Relaxed structures from a DFT study of SiH(NMe2)3 adsorbed on Ru(0001), with a quarter layer of O in hcp hollows (2×2)

They can include metastable forms and reference structures, such as a clean host or a free molecule. Learned potentials proposed many of the starting structures, and made any amorphous part.

A slab (C6H19N3O4Ru64Si), relaxed in r2SCAN+rVV10 with the first 32 atoms held:
97
Lattice="10.788 0 0 -5.394 9.3427 0 0 0 28" pbc="T T F"
Ru 0 1.557 5
Ru 2.697 1.557 5
Ru 5.394 1.557 5
Ru 8.091 1.557 5
Ru -1.349 3.893 5
Ru 1.349 3.893 5
Ru 4.045 3.893 5
Ru 6.743 3.893 5
Ru -2.697 6.229 5
Ru 0 6.229 5
Ru 2.697 6.229 5
Ru 5.394 6.229 5
Ru -4.045 8.564 5
Ru -1.349 8.564 5
Ru 1.349 8.564 5
Ru 4.045 8.564 5
Ru 1.349 0.779 7.126
Ru 4.045 0.779 7.126
Ru 6.743 0.779 7.126
Ru 9.44 0.779 7.126
Ru 0 3.114 7.126
Ru 2.697 3.114 7.126
Ru 5.394 3.114 7.126
Ru 8.091 3.114 7.126
Ru -1.349 5.45 7.126
Ru 1.349 5.45 7.126
Ru 4.045 5.45 7.126
Ru 6.743 5.45 7.126
Ru -2.697 7.786 7.126
Ru 0 7.786 7.126
Ru 2.697 7.786 7.126
Ru 5.394 7.786 7.126
Ru 0.014 1.55 9.231
Ru 5.392 1.55 9.23
Ru -2.692 6.234 9.23
Ru 2.703 6.225 9.216
Ru 2.702 1.528 9.256
Ru 8.097 1.527 9.268
Ru -1.32 3.905 9.267
Ru 1.323 3.912 9.265
Ru 4.075 3.909 9.27
Ru 6.719 3.905 9.263
Ru 0.009 6.194 9.27
Ru 5.396 6.195 9.267
Ru -4.018 8.575 9.255
Ru -1.373 8.579 9.253
Ru 1.382 8.575 9.267
Ru 4.016 8.576 9.268
Ru 1.395 0.75 11.347
Ru 4.008 0.759 11.346
Ru 2.699 3.12 11.278
Ru 8.091 3.114 11.26
Ru -2.696 7.828 11.346
Ru 0.004 7.781 11.277
Ru 5.389 7.783 11.277
Ru 6.837 0.735 11.358
Ru 9.355 0.739 11.357
Ru -0.009 3.209 11.355
Ru 5.404 3.207 11.357
Ru -1.265 5.391 11.36
Ru 1.279 5.406 11.36
Ru 4.126 5.406 11.362
Ru 6.667 5.394 11.355
Ru 2.696 7.867 11.36
O -0.03 1.576 12.515
O 5.438 1.574 12.517
O -2.692 6.181 12.517
O 2.704 6.224 12.521
H -2.693 9.34 12.693
H 3.1 3.111 13.368
H -0.212 7.438 13.373
H 5.191 8.139 13.365
H 1.488 2.506 13.927
H 6.526 7.05 13.924
H 0.068 9.137 13.932
C 2.504 2.725 14.25
C 5.826 7.819 14.247
C -0.251 8.147 14.255
Si 2.692 0.003 14.375
H -0.528 0.951 14.818
N 3.139 1.578 14.846
H 5.124 2.312 14.826
H -1.917 6.084 14.834
N -1.563 8.171 14.849
N -4.29 8.946 14.842
H 2.481 3.568 14.948
H 5.109 7.376 14.946
H 0.489 7.746 14.956
C 0.204 0.53 15.516
C 4.392 1.891 15.522
C -1.919 6.931 15.528
H 4.81 0.991 15.972
H 0.772 1.344 15.964
H -2.909 7.02 15.973
H 10.458 0.003 16.313
H 4.202 2.618 16.32
H -1.198 6.736 16.329

A slab (C6H19N3O4Ru64Si), relaxed in r2SCAN+rVV10 with the first 32 atoms held:
97
Lattice="10.788 0 0 -5.394 9.3427 0 0 0 28" pbc="T T F"
Ru 0 1.557 5
Ru 2.697 1.557 5
Ru 5.394 1.557 5
Ru 8.091 1.557 5
Ru -1.349 3.893 5
Ru 1.349 3.893 5
Ru 4.045 3.893 5
Ru 6.743 3.893 5
Ru -2.697 6.229 5
Ru 0 6.229 5
Ru 2.697 6.229 5
Ru 5.394 6.229 5
Ru -4.045 8.564 5
Ru -1.349 8.564 5
Ru 1.349 8.564 5
Ru 4.045 8.564 5
Ru 1.349 0.779 7.126
Ru 4.045 0.779 7.126
Ru 6.743 0.779 7.126
Ru 9.44 0.779 7.126
Ru 0 3.114 7.126
Ru 2.697 3.114 7.126
Ru 5.394 3.114 7.126
Ru 8.091 3.114 7.126
Ru -1.349 5.45 7.126
Ru 1.349 5.45 7.126
Ru 4.045 5.45 7.126
Ru 6.743 5.45 7.126
Ru -2.697 7.786 7.126
Ru 0 7.786 7.126
Ru 2.697 7.786 7.126
Ru 5.394 7.786 7.126
Ru 8.083 1.541 9.239
Ru 0.021 1.562 9.235
Ru 5.389 1.553 9.214
Ru -2.68 6.234 9.229
Ru 2.7 6.216 9.214
Ru -1.375 8.579 9.249
Ru 1.374 8.576 9.245
Ru 4.027 8.563 9.238
Ru 2.686 1.536 9.276
Ru -1.324 3.898 9.271
Ru 1.326 3.89 9.272
Ru 4.07 3.907 9.26
Ru 6.723 3.905 9.261
Ru 0.006 6.198 9.251
Ru 5.397 6.2 9.265
Ru -4.02 8.575 9.269
Ru 0.01 7.79 11.239
Ru 4.03 0.738 11.331
Ru 6.831 0.727 11.34
Ru 9.32 0.709 11.276
Ru 8.086 3.115 11.257
Ru -1.271 5.434 11.337
Ru 1.305 5.454 11.33
Ru 5.394 7.78 11.255
Ru -2.671 7.85 11.339
Ru 2.696 7.886 11.338
Ru 2.669 3.097 11.402
Ru 5.43 3.203 11.375
Ru 4.146 5.436 11.382
Ru 6.685 5.415 11.357
Ru 1.476 0.682 11.505
Ru -0.015 3.267 11.503
O -0.138 1.474 12.389
H 3.861 3.795 12.411
O 5.473 1.55 12.514
O -2.689 6.225 12.528
O 2.731 6.296 12.51
Si 1.907 2.652 13.622
N 1.803 0.8 13.802
N 0.267 3.496 13.83
H 3.937 0.86 13.916
H 1.372 5.32 13.936
H 10.559 0.25 14.149
H -0.397 5.486 14.05
H -2.187 8.591 14.08
H 9.58 1.994 14.177
H 4.62 3.708 14.155
C 3.092 0.309 14.328
H -1.773 3.665 14.282
C 0.463 4.87 14.333
H -4.428 8.314 14.4
C 0.764 0.041 14.526
C -0.941 2.989 14.508
N 2.785 3.159 15.027
C 4.176 3.537 15.134
H 3.115 0.418 15.419
H 0.541 4.86 15.426
H 0.801 0.269 15.599
H 4.767 2.754 15.634
H -0.802 2.985 15.597
H 4.281 4.461 15.718
H 1.166 2.6 16.256
C 2.202 2.933 16.334
H 2.756 2.167 16.898
H 2.214 3.852 16.938

A slab (C6H19N3O4Ru64Si), relaxed in r2SCAN+rVV10 with the first 32 atoms held:
97
Lattice="10.788 0 0 -5.394 9.3427 0 0 0 28" pbc="T T F"
Ru 0 1.557 5
Ru 2.697 1.557 5
Ru 5.394 1.557 5
Ru 8.091 1.557 5
Ru -1.349 3.893 5
Ru 1.349 3.893 5
Ru 4.045 3.893 5
Ru 6.743 3.893 5
Ru -2.697 6.229 5
Ru 0 6.229 5
Ru 2.697 6.229 5
Ru 5.394 6.229 5
Ru -4.045 8.564 5
Ru -1.349 8.564 5
Ru 1.349 8.564 5
Ru 4.045 8.564 5
Ru 1.349 0.779 7.126
Ru 4.045 0.779 7.126
Ru 6.743 0.779 7.126
Ru 9.44 0.779 7.126
Ru 0 3.114 7.126
Ru 2.697 3.114 7.126
Ru 5.394 3.114 7.126
Ru 8.091 3.114 7.126
Ru -1.349 5.45 7.126
Ru 1.349 5.45 7.126
Ru 4.045 5.45 7.126
Ru 6.743 5.45 7.126
Ru -2.697 7.786 7.126
Ru 0 7.786 7.126
Ru 2.697 7.786 7.126
Ru 5.394 7.786 7.126
Ru 0.003 1.558 9.212
Ru 5.391 1.563 9.226
Ru 4.08 3.903 9.249
Ru -2.703 6.222 9.249
Ru 0.019 6.215 9.237
Ru 2.705 6.219 9.217
Ru 5.387 6.207 9.244
Ru -4.024 8.564 9.239
Ru -1.355 8.565 9.207
Ru 2.716 1.531 9.255
Ru 8.1 1.558 9.297
Ru -1.337 3.878 9.262
Ru 1.322 3.908 9.255
Ru 6.747 3.893 9.277
Ru 1.369 8.565 9.282
Ru 4.033 8.573 9.28
Ru 2.721 3.089 11.248
Ru 1.396 0.751 11.302
Ru 0.049 3.157 11.339
Ru 5.378 3.189 11.332
Ru 1.306 5.418 11.338
Ru 4.069 5.403 11.325
Ru -2.693 7.808 11.311
Ru -0.023 7.766 11.316
Ru 5.441 7.778 11.258
Ru 6.83 0.739 11.368
Ru 9.362 0.712 11.362
Ru 3.98 0.774 11.393
Ru 8.117 3.116 11.41
Ru -1.362 5.412 11.385
Ru 6.68 5.482 11.384
Ru 2.686 7.868 11.365
H -0.071 4.789 12.445
O 0.027 1.489 12.486
O 5.441 1.595 12.509
O 2.708 6.254 12.526
O -1.343 8.511 12.618
Si -2.458 5.106 13.487
N 6.599 5.707 13.62
H 5.635 7.601 13.585
N 8.309 3.305 13.779
H 5.26 4.061 13.818
H -3.369 7.675 13.788
H 0.048 6.546 13.876
H -0.35 3.465 14.018
C 6.521 7.116 14.047
H 6.311 2.626 14.098
H 4.556 5.641 14.095
C 5.452 5.034 14.257
H -1.041 1.887 14.401
H 7.566 1.501 14.537
C 7.29 2.559 14.54
C -1.206 2.96 14.461
N -1.687 5.859 14.837
C -0.359 6.433 14.879
H 6.376 7.173 15.133
H 5.609 4.928 15.337
H -0.383 7.427 15.342
H -1.275 3.257 15.513
H 0.332 5.801 15.46
H 7.259 2.903 15.582
H 7.551 5.264 16.134
C -2.261 5.749 16.163
H -2.389 6.738 16.625
H -1.616 5.159 16.831

A slab (C6H19N3O4Ru64Si), relaxed in rev-vdW-DF2 with the first 32 atoms held:
97
Lattice="10.8452 0 0 -5.4226 9.3922 0 0 0 28.1484" pbc="T T F"
Ru 0 1.565 5.027
Ru 2.711 1.565 5.027
Ru 5.423 1.565 5.027
Ru 8.134 1.565 5.027
Ru -1.356 3.914 5.027
Ru 1.356 3.914 5.027
Ru 4.066 3.914 5.027
Ru 6.779 3.914 5.027
Ru -2.711 6.262 5.027
Ru 0 6.262 5.027
Ru 2.711 6.262 5.027
Ru 5.423 6.262 5.027
Ru -4.066 8.609 5.027
Ru -1.356 8.609 5.027
Ru 1.356 8.609 5.027
Ru 4.066 8.609 5.027
Ru 1.356 0.783 7.164
Ru 4.066 0.783 7.164
Ru 6.779 0.783 7.164
Ru 9.49 0.783 7.164
Ru 0 3.131 7.164
Ru 2.711 3.131 7.164
Ru 5.423 3.131 7.164
Ru 8.134 3.131 7.164
Ru -1.356 5.479 7.164
Ru 1.356 5.479 7.164
Ru 4.066 5.479 7.164
Ru 6.779 5.479 7.164
Ru -2.711 7.827 7.164
Ru 0 7.827 7.164
Ru 2.711 7.827 7.164
Ru 5.423 7.827 7.164
Ru 2.716 1.538 9.305
Ru 8.139 1.538 9.315
Ru 0.014 1.558 9.28
Ru 5.42 1.558 9.28
Ru -1.33 3.925 9.315
Ru 1.331 3.932 9.312
Ru 4.094 3.929 9.317
Ru 6.756 3.925 9.311
Ru 0.008 6.229 9.317
Ru 5.424 6.23 9.314
Ru -2.707 6.267 9.28
Ru 2.717 6.258 9.266
Ru -4.041 8.62 9.304
Ru -1.38 8.623 9.302
Ru 1.387 8.62 9.314
Ru 4.038 8.621 9.315
Ru 2.713 3.137 11.337
Ru 8.134 3.131 11.323
Ru 0.004 7.822 11.336
Ru 5.417 7.825 11.337
Ru 6.87 0.741 11.418
Ru 9.407 0.745 11.418
Ru 1.401 0.755 11.408
Ru 4.031 0.764 11.408
Ru -0.009 3.222 11.415
Ru 5.431 3.22 11.418
Ru -1.274 5.422 11.42
Ru 1.287 5.437 11.42
Ru 4.146 5.436 11.421
Ru 6.705 5.426 11.415
Ru -2.711 7.868 11.408
Ru 2.709 7.907 11.42
O -0.03 1.584 12.585
O 5.468 1.582 12.588
O -2.706 6.214 12.588
O 2.718 6.258 12.587
H -2.706 9.391 12.785
H 3.065 3.1 13.446
H -0.208 7.54 13.448
H 5.272 8.151 13.445
H 1.46 2.517 14.064
H 6.584 7.058 14.063
H 0.089 9.219 14.071
C 2.492 2.735 14.363
C 5.877 7.841 14.362
C -0.24 8.216 14.367
Si 2.709 0.003 14.481
H -0.511 0.954 14.927
H 5.142 2.312 14.932
H -1.935 6.134 14.938
N 3.137 1.593 14.967
H 2.495 3.599 15.05
H 5.13 7.409 15.05
N -1.552 8.23 14.969
N -4.305 8.973 14.964
H 0.505 7.779 15.054
C 0.21 0.51 15.635
C 4.396 1.911 15.64
C -1.907 6.982 15.644
H 4.805 1.013 16.119
H 0.781 1.316 16.113
H -2.889 7.079 16.123
H 4.209 2.667 16.423
H -1.16 6.767 16.427
H 5.073 9.364 16.419

A slab (C6H19N3O4Ru64Si), relaxed in vdW-DF2 with the first 32 atoms held:
97
Lattice="11.1785 0 0 -5.5893 9.6809 0 0 0 29.0136" pbc="T T F"
Ru 0 1.613 5.181
Ru 2.795 1.613 5.181
Ru 5.589 1.613 5.181
Ru 8.384 1.613 5.181
Ru -1.398 4.034 5.181
Ru 1.398 4.034 5.181
Ru 4.191 4.034 5.181
Ru 6.987 4.034 5.181
Ru -2.795 6.455 5.181
Ru 0 6.455 5.181
Ru 2.795 6.455 5.181
Ru 5.589 6.455 5.181
Ru -4.191 8.874 5.181
Ru -1.398 8.874 5.181
Ru 1.398 8.874 5.181
Ru 4.191 8.874 5.181
Ru 1.398 0.807 7.384
Ru 4.191 0.807 7.384
Ru 6.987 0.807 7.384
Ru 9.782 0.807 7.384
Ru 0 3.227 7.384
Ru 2.795 3.227 7.384
Ru 5.589 3.227 7.384
Ru 8.384 3.227 7.384
Ru -1.398 5.647 7.384
Ru 1.398 5.647 7.384
Ru 4.191 5.647 7.384
Ru 6.987 5.647 7.384
Ru -2.795 8.068 7.384
Ru 0 8.068 7.384
Ru 2.795 8.068 7.384
Ru 5.589 8.068 7.384
Ru 5.59 1.606 9.547
Ru -2.788 6.457 9.548
Ru 2.801 6.45 9.541
Ru 0.014 1.605 9.564
Ru 2.79 1.583 9.606
Ru 8.381 1.582 9.603
Ru 4.223 4.049 9.613
Ru -1.371 4.052 9.602
Ru 1.367 4.051 9.602
Ru 6.953 4.053 9.604
Ru 0.005 6.416 9.601
Ru 5.592 6.42 9.612
Ru -4.169 8.893 9.604
Ru -1.43 8.894 9.578
Ru 1.432 8.889 9.601
Ru 4.163 8.892 9.602
Ru 4.143 0.752 11.732
Ru 2.795 3.236 11.676
Ru 8.379 3.229 11.664
Ru -2.774 8.137 11.735
Ru 0.002 8.066 11.652
Ru 5.584 8.064 11.666
Ru 7.083 0.748 11.785
Ru 9.678 0.763 11.77
Ru -0.018 3.339 11.762
Ru 5.591 3.329 11.783
Ru -1.3 5.593 11.781
Ru 1.309 5.603 11.774
Ru 4.294 5.593 11.782
Ru 6.898 5.599 11.785
Ru 2.792 8.166 11.777
Ru 1.511 0.735 11.899
O 5.591 1.612 12.929
O -0.08 1.665 12.915
O 2.803 6.447 12.919
O -2.789 6.452 12.927
H 2.028 0.405 13.746
H 2.874 3.325 14.088
H -0.862 7.887 14.526
H 1.252 2.995 14.746
H 5.864 8.098 14.703
H 4.485 9.213 14.728
H -0.676 9.633 14.77
C 2.298 3.12 15.022
Si 2.163 0.387 15.322
C -0.977 8.704 15.253
C 5.288 8.778 15.337
H 4.904 2.357 15.598
H 2.396 4.016 15.644
H -2.873 6.715 15.611
N 2.807 1.941 15.727
N -2.364 8.784 15.753
N 0.564 0.146 15.909
H -0.918 1.677 16.024
H 4.827 8.18 16.133
H -0.289 8.509 16.085
C 4.129 2.159 16.35
C -2.816 7.515 16.36
C -0.194 1.157 16.667
H -3.792 7.643 16.823
H 4.417 1.286 16.933
H 4.074 3.021 17.023
H 0.484 1.891 17.099
H -2.106 7.21 17.137
H 10.431 0.675 17.482

A slab (C6H19N3O4Ru64Si), relaxed in rev-vdW-DF2 with the first 32 atoms held:
97
Lattice="10.8452 0 0 -5.4226 9.3922 0 0 0 28.1484" pbc="T T F"
Ru 0 1.565 5.027
Ru 2.711 1.565 5.027
Ru 5.423 1.565 5.027
Ru 8.134 1.565 5.027
Ru -1.356 3.914 5.027
Ru 1.356 3.914 5.027
Ru 4.066 3.914 5.027
Ru 6.779 3.914 5.027
Ru -2.711 6.262 5.027
Ru 0 6.262 5.027
Ru 2.711 6.262 5.027
Ru 5.423 6.262 5.027
Ru -4.066 8.609 5.027
Ru -1.356 8.609 5.027
Ru 1.356 8.609 5.027
Ru 4.066 8.609 5.027
Ru 1.356 0.783 7.164
Ru 4.066 0.783 7.164
Ru 6.779 0.783 7.164
Ru 9.49 0.783 7.164
Ru 0 3.131 7.164
Ru 2.711 3.131 7.164
Ru 5.423 3.131 7.164
Ru 8.134 3.131 7.164
Ru -1.356 5.479 7.164
Ru 1.356 5.479 7.164
Ru 4.066 5.479 7.164
Ru 6.779 5.479 7.164
Ru -2.711 7.827 7.164
Ru 0 7.827 7.164
Ru 2.711 7.827 7.164
Ru 5.423 7.827 7.164
Ru 2.722 1.537 9.305
Ru 8.133 1.537 9.305
Ru 0.007 1.559 9.263
Ru 5.429 1.561 9.265
Ru -1.334 3.928 9.31
Ru 1.337 3.931 9.305
Ru 4.093 3.925 9.326
Ru 6.757 3.926 9.324
Ru 0.001 6.234 9.32
Ru 5.425 6.234 9.327
Ru -2.706 6.261 9.264
Ru 2.718 6.26 9.265
Ru -4.037 8.616 9.306
Ru -1.377 8.626 9.315
Ru 1.384 8.62 9.319
Ru 4.043 8.618 9.306
Ru 2.709 3.117 11.339
Ru 8.14 3.121 11.34
Ru -0.001 7.838 11.329
Ru 5.423 7.84 11.337
Ru 3.993 0.734 11.421
Ru 6.861 0.728 11.416
Ru 1.414 0.754 11.383
Ru 9.445 0.758 11.379
Ru 0.001 3.144 11.383
Ru 5.426 3.214 11.424
Ru 4.148 5.431 11.43
Ru 6.707 5.436 11.425
Ru -1.299 5.458 11.424
Ru 1.309 5.466 11.415
Ru -2.701 7.905 11.415
Ru 2.702 7.9 11.421
H -0.003 4.671 12.534
O 5.434 1.547 12.568
O -2.734 6.283 12.59
O 2.745 6.269 12.594
O 0.012 1.515 12.83
H 2.794 2.841 13.442
H 5.143 7.857 13.446
H 8.343 3.339 13.482
H 8.075 1.659 14.091
H -4.109 8.425 14.093
H 1.527 3.914 14.162
C 8.383 2.665 14.404
C 2.243 3.121 14.408
C 5.703 8.196 14.386
Si 0.023 1.523 14.514
H 3.237 0.603 14.845
H 3.046 8.589 14.896
N 1.611 1.976 15.013
N -1.157 2.67 15.019
H -0.833 4.778 15.021
H 5.705 7.305 15.038
N 5.05 9.314 15.018
H 7.616 3.077 15.084
H 3.031 3.536 15.059
C 2.56 1.037 15.607
C 3.777 8.963 15.641
C -0.842 3.915 15.713
H 2.022 0.225 16.111
H 8.773 0.444 16.149
H 0.138 3.838 16.2
H 3.181 1.56 16.354
H 3.934 8.167 16.389
H -1.6 4.113 16.491

A slab (C6H19N3O4Ru64Si), relaxed in vdW-DF2 with the first 32 atoms held:
97
Lattice="11.1785 0 0 -5.5893 9.6809 0 0 0 29.0136" pbc="T T F"
Ru 0 1.613 5.181
Ru 2.795 1.613 5.181
Ru 5.589 1.613 5.181
Ru 8.384 1.613 5.181
Ru -1.398 4.034 5.181
Ru 1.398 4.034 5.181
Ru 4.191 4.034 5.181
Ru 6.987 4.034 5.181
Ru -2.795 6.455 5.181
Ru 0 6.455 5.181
Ru 2.795 6.455 5.181
Ru 5.589 6.455 5.181
Ru -4.191 8.874 5.181
Ru -1.398 8.874 5.181
Ru 1.398 8.874 5.181
Ru 4.191 8.874 5.181
Ru 1.398 0.807 7.384
Ru 4.191 0.807 7.384
Ru 6.987 0.807 7.384
Ru 9.782 0.807 7.384
Ru 0 3.227 7.384
Ru 2.795 3.227 7.384
Ru 5.589 3.227 7.384
Ru 8.384 3.227 7.384
Ru -1.398 5.647 7.384
Ru 1.398 5.647 7.384
Ru 4.191 5.647 7.384
Ru 6.987 5.647 7.384
Ru -2.795 8.068 7.384
Ru 0 8.068 7.384
Ru 2.795 8.068 7.384
Ru 5.589 8.068 7.384
Ru 5.596 1.609 9.542
Ru -2.788 6.454 9.543
Ru 2.8 6.453 9.543
Ru 0.007 1.607 9.553
Ru 2.804 1.579 9.593
Ru 8.384 1.579 9.593
Ru -1.37 4.05 9.598
Ru 4.223 4.047 9.612
Ru 6.96 4.049 9.608
Ru 1.373 4.053 9.593
Ru 0.002 6.42 9.609
Ru 5.591 6.422 9.612
Ru -4.158 8.886 9.594
Ru -1.426 8.895 9.604
Ru 1.431 8.889 9.608
Ru 4.162 8.888 9.592
Ru 9.727 0.777 11.745
Ru 0 3.247 11.747
Ru 2.793 3.213 11.669
Ru 8.388 3.217 11.668
Ru -0.002 8.079 11.667
Ru 5.588 8.081 11.665
Ru 7.092 0.745 11.775
Ru 1.469 0.772 11.75
Ru 4.099 0.752 11.778
Ru 5.593 3.326 11.777
Ru -1.325 5.613 11.782
Ru 1.338 5.624 11.772
Ru 4.289 5.589 11.783
Ru 6.9 5.596 11.777
Ru -2.79 8.168 11.771
Ru 2.789 8.161 11.777
O 5.601 1.589 12.903
H -0.002 4.806 12.898
O -2.816 6.48 12.923
O 2.831 6.467 12.929
O 0.016 1.554 13.271
H 2.849 3.007 14.034
H 5.397 8.079 14.042
H 8.551 3.372 14.109
H 8.376 1.68 14.63
H -4.228 8.719 14.631
H 1.528 3.999 14.698
C 5.934 8.476 14.938
Si 0.033 1.56 14.978
C 8.659 2.674 14.973
C 2.257 3.233 14.956
H 3.297 0.708 15.421
N 1.616 2.038 15.506
N -1.163 2.688 15.527
H 3.255 8.854 15.494
N 5.252 9.633 15.519
H -0.875 4.809 15.592
H 7.93 2.999 15.724
H 2.968 3.657 15.674
H 5.978 7.649 15.656
C 2.581 1.12 16.147
C 3.992 9.266 16.198
C -0.859 3.934 16.257
H 2.055 0.299 16.631
H 9.152 0.456 16.69
H 0.12 3.866 16.727
H 3.151 1.662 16.91
H -1.607 4.095 17.041
H 4.192 8.503 16.958
